Relaxed surfaces of SnZrO3 (R-3)

Miller indices refer to the conventional cell with roughly a = 5.5 Å, c = 19.5 Å. A slab's termination, or an adsorbate's site, needn't be the most stable one. Unless it was free, the lattice is the bulk crystal's, which may come from another functional.

A (0001) slab (12 O, 4 Sn and 4 Zr atoms), relaxed in r2SCAN:
20
Lattice="5.4373 0 0 -2.7186 4.7088 0 0 0 26.496" pbc="T T F"
Sn 0 0 7.502
O -0.928 1.611 8.591
O 1.787 3.099 8.591
O -0.859 4.707 8.591
Zr 2.719 1.57 9.684
Zr 0 3.139 9.699
O 3.578 0.002 10.791
O 0.932 1.609 10.791
O 3.646 3.097 10.791
Sn 0 0 11.881
Sn 0 3.139 14.615
O 1.791 0.042 15.705
O 4.505 1.53 15.705
O 1.86 3.137 15.705
Zr 0 0 16.797
Zr 2.719 1.57 16.812
O 3.65 0.04 17.905
O 0.928 1.528 17.905
O 3.578 3.141 17.905
Sn 0 3.139 18.994
